Relaxed point defects in Cu2CdSnSeS3 (Cm)

Each is one defect in a periodic cell, named by the atoms that it adds and removes. Nearby atoms may have rearranged, and its site needn't be the most stable one. Unless it was free, the lattice is the bulk crystal's, which may come from another functional.

One Cu vacancy (Cd8Cu15S24Se8Sn8), relaxed in r2SCAN:
63
Lattice="-7.9836 -7.9866 0.0011 -7.9836 7.9866 0.0011 23.8825 0 -11.0375" pbc="T T T"
Cu 11.908 -2.105 -11.032
Cu 11.92 2.127 -11
Cu 19.876 2.122 -11.001
S 13.872 -6.091 -9.9
S 9.9 -2.061 -9.881
S 17.891 -2.062 -9.879
S 13.909 -1.933 -9.885
S 13.916 1.91 -9.872
S 9.928 2.124 -9.896
S 17.868 2.079 -9.872
S 13.904 6.062 -9.881
Cd 13.971 -4.054 -8.431
Sn 9.897 -3.978 -8.353
Sn 5.877 0.03 -8.382
Sn 13.871 -0.019 -8.354
Cd 17.945 0.002 -8.384
Cd 9.942 0.072 -8.441
Sn 9.92 3.98 -8.372
Cd 13.959 3.994 -8.39
Se 3.909 -3.986 -6.751
S 7.988 -3.999 -6.815
Se -0.105 0.005 -6.754
S 3.988 -0.009 -6.814
Se 7.876 -0.011 -6.784
S 11.952 -0.003 -6.831
Se 3.911 3.994 -6.769
S 7.998 3.999 -6.84
Cu 3.959 -6.108 -5.516
Cu -0.03 -2.113 -5.516
Cu 7.95 -2.112 -5.514
Cu 3.971 -1.882 -5.504
Cu 3.954 1.882 -5.516
Cu -0.034 2.113 -5.486
Cu 7.949 2.106 -5.544
Cu 3.951 6.104 -5.519
S 1.951 -6.078 -4.37
S -2.037 -2.06 -4.366
S 1.966 -1.926 -4.365
S 5.953 2.077 -4.371
S 1.957 6.04 -4.352
S 5.956 -2.073 -4.349
S 1.964 1.913 -4.343
S -2.043 2.088 -4.345
Cd 2.011 -3.998 -2.879
Cd 6.007 0.006 -2.871
Sn -2.064 -3.984 -2.846
Sn -6.036 -0.014 -2.842
Cd -1.922 0.01 -2.843
Sn 1.912 -0.018 -2.815
Sn -2.019 4.004 -2.795
Cd 1.939 3.979 -2.81
S -3.963 -3.992 -1.306
S -7.942 -0.019 -1.304
Se -4.049 0.013 -1.253
S 0.056 0.013 -1.301
Se -8.055 3.978 -1.252
S -3.973 3.994 -1.305
Se -8.08 -4.101 -1.175
Se -12.033 0.01 -1.246
Cu -7.981 -1.954 -0.058
Cu -3.99 -2.101 -0.002
Cu -7.985 1.867 -0.005
Cu -7.981 6.117 -0.034

As in place of one Se atom (AsCd6Cu12S18Se5Sn6, charge +1), loosely relaxed in r2SCAN:
48
Lattice="3.9577 -7.9866 -5.5176 4.0259 -7.9866 5.5165 -7.9836 -7.9866 0.0011" pbc="T T T"
S -1.943 -13.966 -4.569
S 1.924 -9.878 -4.353
Cd -1.952 -15.962 -2.962
Sn -2.039 -12.173 -2.941
Cd 1.948 -11.946 -2.869
Sn 1.997 -7.911 -2.886
Sn 5.915 -11.943 -2.77
S -4.001 -12.993 -1.539
S 0.069 -7.958 -1.352
S 0.029 -15.938 -1.33
As -3.93 -15.439 -1.309
S 3.965 -11.821 -1.296
Se -3.945 -8.024 -1.271
Se -0.017 -3.977 -1.27
Se -0.066 -19.932 -1.209
Se 3.893 -15.934 -1.185
Se -0.142 -11.966 -1.247
Cu 3.883 -13.749 -0.064
Cu 0.018 -9.838 -0.071
Cu -0.013 -6.098 -0.053
Cu -3.861 -5.881 -0.083
Cu -0.001 -22.077 -0.014
Cu 3.945 -18.051 0.036
Cu 0.025 -17.794 -0.028
Cu -0.02 -14.068 -0.017
Cu -0.061 -1.897 -0.005
Cu 4.024 -10.2 0.269
Cu -4.018 -9.657 0.463
Cu -4.039 -13.95 0.604
S 5.905 -14.072 0.992
S 1.941 -13.888 1.146
S -6.054 -10.099 1.133
S 1.96 -10.022 1.141
S 1.941 -18.132 1.16
S -1.955 -17.875 1.183
S -1.939 -9.886 1.193
S -1.966 -6.034 1.164
S -1.927 -14.04 1.294
S 1.842 -5.915 1.298
Cd 6.004 -12.069 2.536
Cd 2.136 -16.017 2.571
Sn 2.003 -11.973 2.661
Cd -1.914 -11.927 2.737
Cd 2.03 -8.027 2.733
Sn -1.996 -7.94 2.698
Sn -1.981 -15.992 2.761
S -3.912 -15.989 4.232
S 0.137 -11.928 4.226

As in place of one Se atom (AsCd12Cu24S36Se11Sn12, charge -1), relaxed in r2SCAN:
96
Lattice="-12.0095 0 -5.5154 0.0683 -7.9866 11.0342 0.0683 7.9866 11.0342" pbc="T T T"
Cd -10.115 0.009 -2.82
S -7.972 0.001 -1.332
Se -4.063 0.001 -1.232
Cu -8.019 -1.872 -0.026
Cu -8.019 1.873 -0.024
S -6.032 -2.075 1.148
S -6.023 2.077 1.143
S -9.993 -1.937 1.17
S -9.987 1.94 1.179
Cd -5.941 0.005 2.642
Cd -9.949 -3.988 2.676
Sn -10.003 -0.001 2.674
Cd -9.947 4.001 2.679
Sn -1.904 -0.005 2.786
S -7.907 -4.002 4.223
S -11.914 -0.004 4.197
S -3.945 -0.001 4.196
S -7.906 4 4.225
Se -4.019 -4 4.275
Se -8.019 -0.003 4.278
Se -4.017 3.997 4.276
As 0.01 -0.004 4.42
Cu -7.912 -5.873 5.54
Cu -7.914 -2.117 5.527
Cu -0.001 -2.103 5.475
Cu -11.904 -1.88 5.514
Cu -3.924 -1.874 5.513
Cu -11.919 1.875 5.504
Cu -3.926 1.872 5.513
Cu -7.912 2.113 5.526
Cu 0.017 2.095 5.474
Cu -7.923 5.867 5.546
S -5.923 -6.07 6.681
S -9.929 -5.912 6.656
S -9.925 -2.074 6.675
S -1.964 -2.107 6.685
S -5.935 -1.918 6.679
S -5.934 1.916 6.682
S -9.932 2.073 6.663
S -1.959 2.101 6.673
S -9.93 5.911 6.667
S -5.923 6.072 6.675
Cd -1.917 0.002 8.124
Sn -9.983 -4.004 8.188
Cd -5.929 -3.99 8.17
Sn -2.015 -4.004 8.228
Cd -9.91 0.005 8.159
Sn -5.969 -0.001 8.21
Sn -9.988 3.998 8.187
Cd -5.929 3.998 8.167
Sn -2.015 3.995 8.225
S -11.877 -3.97 9.731
S -7.883 -0.002 9.733
S -11.883 3.965 9.734
Se -7.999 -3.985 9.794
S -3.922 -4.008 9.759
Se -0.012 -4.014 9.815
Se -3.973 -0.001 9.796
Se -8.002 3.982 9.79
S -3.922 4.005 9.757
Se -0.014 4.01 9.813
Cu -3.884 -2.116 11.049
Cu -7.879 -1.878 11.048
Cu -7.891 1.873 11.046
Cu -3.885 2.114 11.048
Cu 0.057 -6.142 11.078
Cu -3.926 -5.889 11.07
Cu -11.871 -2.109 11.061
Cu -11.873 2.105 11.065
Cu -3.946 5.887 11.064
Cu 0.061 6.133 11.08
S -1.951 -6.1 12.208
S -5.896 -2.076 12.198
S -9.887 -1.916 12.205
S -1.899 -1.92 12.194
S -9.889 1.917 12.213
S -1.903 1.918 12.197
S -5.903 2.076 12.192
S -1.96 6.098 12.197
Sn -5.938 -4.003 13.716
Cd -1.88 -4.022 13.666
Sn -9.931 -0.002 13.736
Cd -5.879 0.005 13.685
Sn -1.943 -0.002 13.718
Sn -5.939 4.001 13.716
Cd -1.88 4.03 13.664
S -3.852 -0.004 15.249
S -11.847 -0.005 15.253
Se -7.937 -0.002 15.331
Se 0.041 -0.001 15.324
Cu -3.844 -1.881 16.562
Cu -3.855 1.874 16.557
S -1.868 -2.077 17.723
S -1.874 2.074 17.718
Sn -5.913 -0.001 19.243
Cd -1.859 0.003 19.203

As in place of one Se atom (AsCd12Cu24S36Se11Sn12, atomic moments summing to 0.8 μB), relaxed in r2SCAN:
96
Lattice="-12.0095 0 -5.5154 0.0683 -7.9866 11.0342 0.0683 7.9866 11.0342" pbc="T T T"
Cd -10.076 -0.018 -2.808
S -7.949 -0.004 -1.319
Se -4.053 -0.001 -1.242
Cu -11.939 -2.104 0.019
Cu -7.965 -1.875 -0.007
Cu -7.978 1.87 -0.011
S -5.991 2.077 1.138
S -5.995 -2.079 1.16
S -9.947 -1.932 1.176
S -9.962 1.912 1.165
Cd -5.93 0.006 2.638
Cd -9.933 -4.015 2.669
Sn -10.002 -0.004 2.699
Cd -9.94 4.001 2.655
Sn -1.921 -0.003 2.77
S -7.913 -3.996 4.225
S -11.919 -0.005 4.214
S -3.944 -0.003 4.194
S -7.918 3.986 4.212
Se -4.021 -3.999 4.281
Se -8.011 -0.005 4.282
Se -4.022 3.994 4.277
As 0.018 -0.006 4.419
Cu -11.935 -6.121 5.55
Cu -7.927 -5.881 5.524
Cu -7.932 -2.118 5.536
Cu -11.919 -1.883 5.528
Cu -3.932 -1.872 5.514
Cu -11.937 1.874 5.522
Cu -3.958 1.867 5.502
Cu -7.932 2.114 5.534
Cu 0.029 2.094 5.523
Cu -7.934 5.861 5.522
S -5.943 -6.073 6.675
S -9.925 -5.931 6.66
S -9.937 -2.083 6.684
S -1.956 -2.085 6.676
S -5.938 -1.917 6.674
S -5.947 1.916 6.681
S -9.945 2.071 6.673
S -1.984 2.095 6.678
S -9.932 5.909 6.656
S -5.942 6.066 6.667
Cd -1.92 0.009 8.145
Sn -9.97 -4.021 8.187
Cd -5.908 -3.993 8.161
Sn -2.001 -4 8.21
Cd -9.902 -0.003 8.166
Sn -5.977 -0.003 8.204
Sn -9.969 4.003 8.183
Cd -5.914 3.996 8.163
Sn -2.012 4.004 8.218
S -11.883 -4.013 9.724
S -3.903 -4.002 9.745
S -7.887 -0.003 9.733
S -11.878 4.008 9.722
Se -7.987 -3.995 9.793
Se -0.009 -4.006 9.802
Se -3.984 -0.004 9.795
Se -7.989 3.988 9.794
S -3.914 4.002 9.752
Se -0.009 3.995 9.795
Cu -3.91 -2.119 11.044
Cu -7.896 -1.881 11.043
Cu -7.915 1.873 11.04
Cu -11.899 2.127 11.04
Cu -3.91 2.114 11.047
Cu -3.93 5.885 11.048
Cu -3.902 -5.882 11.057
Cu 0.062 6.108 11.065
S -1.929 -6.094 12.204
S -5.912 -2.077 12.193
S -9.911 -1.923 12.179
S -1.917 -1.916 12.189
S -9.914 1.91 12.194
S -1.923 1.921 12.198
S -5.922 2.074 12.187
S -1.948 6.094 12.201
Sn -5.942 -4.001 13.712
Cd -1.891 -4.013 13.656
Sn -9.947 -0.012 13.72
Cd -5.878 0.002 13.678
Sn -1.955 0 13.716
Sn -5.942 3.989 13.719
Cd -1.892 4.023 13.66
S -3.862 -0.001 15.245
S -11.847 -0.005 15.261
Se -7.951 -0.009 15.308
Se 0.03 -0.002 15.311
Cu -3.883 1.874 16.55
Cu 0.1 -2.132 16.551
Cu -3.869 -1.879 16.554
S -1.891 -2.073 17.716
S -1.894 2.08 17.701
Sn -5.908 -0.006 19.234
Cd -1.842 0.009 19.198

One Se vacancy (Cd8Cu16S24Se7Sn8), relaxed in r2SCAN:
63
Lattice="-7.9836 -7.9866 0.0011 -7.9836 7.9866 0.0011 23.8825 0 -11.0375" pbc="T T T"
Cu 15.881 -6.116 -11.014
Cu 11.872 -2.113 -11.025
Cu 19.883 -2.089 -10.998
Cu 15.891 -1.895 -11.017
Cu 15.891 1.895 -11.017
Cu 11.872 2.113 -11.025
Cu 19.883 2.089 -10.998
Cu 15.881 6.116 -11.014
S 13.894 -6.128 -9.874
S 17.88 -2.057 -9.861
S 13.874 -1.919 -9.894
S 13.874 1.919 -9.894
S 17.88 2.057 -9.861
S 13.894 6.128 -9.874
S 9.881 -2.048 -9.849
S 9.881 2.048 -9.849
Cd 13.906 -4.047 -8.473
Cd 13.906 4.047 -8.473
Sn 9.893 -3.997 -8.36
Sn 13.819 0 -8.365
Sn 9.893 3.997 -8.36
Cd 2.164 0 -8.324
Sn 6.441 0 -8.25
Cd 9.608 0 -8.295
S 7.941 -4.01 -6.877
S 4.258 0 -6.894
S 11.836 0 -6.884
S 7.941 4.01 -6.877
Se 3.894 -3.992 -6.769
Se -0.095 0 -6.817
Se 3.894 3.992 -6.769
Cu 3.984 -6.126 -5.56
Cu 3.994 -1.836 -5.583
Cu 3.994 1.836 -5.583
Cu 3.984 6.126 -5.56
Cu -0.039 -2.095 -5.536
Cu -0.039 2.095 -5.536
Cu 7.981 -2.484 -5.249
Cu 7.981 2.484 -5.249
S 1.966 -6.081 -4.397
S -2.038 -2.066 -4.374
S 5.952 -2.074 -4.359
S 1.986 -1.913 -4.416
S 1.986 1.913 -4.416
S -2.038 2.066 -4.374
S 5.952 2.074 -4.359
S 1.966 6.081 -4.397
Cd 2.017 -3.976 -2.904
Cd -1.984 0 -2.867
Sn 1.925 0 -2.878
Cd 5.995 0 -2.851
Cd 2.017 3.976 -2.904
Sn -2.055 -3.976 -2.822
Sn -6.071 0 -2.828
Sn -2.055 3.976 -2.822
Se -8.03 -3.998 -1.253
S -3.975 -3.982 -1.298
Se -12.069 0 -1.26
S -7.965 0 -1.285
Se -4.071 0 -1.255
S 0.037 0 -1.321
Se -8.03 3.998 -1.253
S -3.975 3.982 -1.298

One Cd vacancy (Cd7Cu16S24Se8Sn8), relaxed in r2SCAN:
63
Lattice="-7.9836 -7.9866 0.0011 -7.9836 7.9866 0.0011 23.8825 0 -11.0375" pbc="T T T"
Cu 15.957 -6.112 -10.968
Cu 11.842 -2.113 -10.969
Cu 19.893 -2.115 -11.018
Cu 15.895 -1.885 -11.012
Cu 15.895 1.885 -11.012
Cu 11.842 2.113 -10.969
Cu 19.893 2.115 -11.018
Cu 15.957 6.112 -10.968
S 13.904 -6.079 -9.861
S 17.892 -2.078 -9.861
S 13.887 -1.908 -9.861
S 13.887 1.908 -9.861
S 17.892 2.078 -9.861
S 13.904 6.079 -9.861
S 9.91 -1.965 -9.796
S 9.91 1.965 -9.796
Cd 13.957 -3.993 -8.382
Sn 9.89 -3.906 -8.404
Cd 17.952 0 -8.378
Sn 9.89 3.906 -8.404
Cd 13.957 3.993 -8.382
Sn 6.003 0 -8.293
Sn 13.761 0 -8.297
Se 8.104 0 -6.931
S 11.831 0 -6.882
Se 3.881 -4.001 -6.767
S 7.999 -3.978 -6.825
Se -0.12 0 -6.779
S 4.015 0 -6.826
Se 3.881 4.001 -6.767
S 7.999 3.978 -6.825
Cu 3.956 -6.164 -5.562
Cu 7.95 -2 -5.606
Cu 7.95 2 -5.606
Cu 3.956 6.164 -5.562
Cu -0.036 -2.111 -5.533
Cu 3.962 -1.888 -5.527
Cu 3.962 1.888 -5.527
Cu -0.036 2.111 -5.533
S 1.954 -6.062 -4.356
S -2.044 -2.076 -4.374
S 5.973 -2.062 -4.39
S 1.958 -1.923 -4.36
S 1.958 1.923 -4.36
S -2.044 2.076 -4.374
S 5.973 2.062 -4.39
S 1.954 6.062 -4.356
Cd 2.015 -3.997 -2.853
Cd -1.972 0 -2.88
Cd 6.004 0 -2.883
Cd 2.015 3.997 -2.853
Sn -2.046 -4.004 -2.841
Sn -6.044 0 -2.838
Sn 1.942 0 -2.826
Sn -2.046 4.004 -2.841
S -3.953 -4.009 -1.285
S -7.953 0 -1.295
S 0.031 0 -1.295
S -3.953 4.009 -1.285
Se -8.047 -4.009 -1.221
Se -12.03 0 -1.24
Se -4.05 0 -1.241
Se -8.047 4.009 -1.221
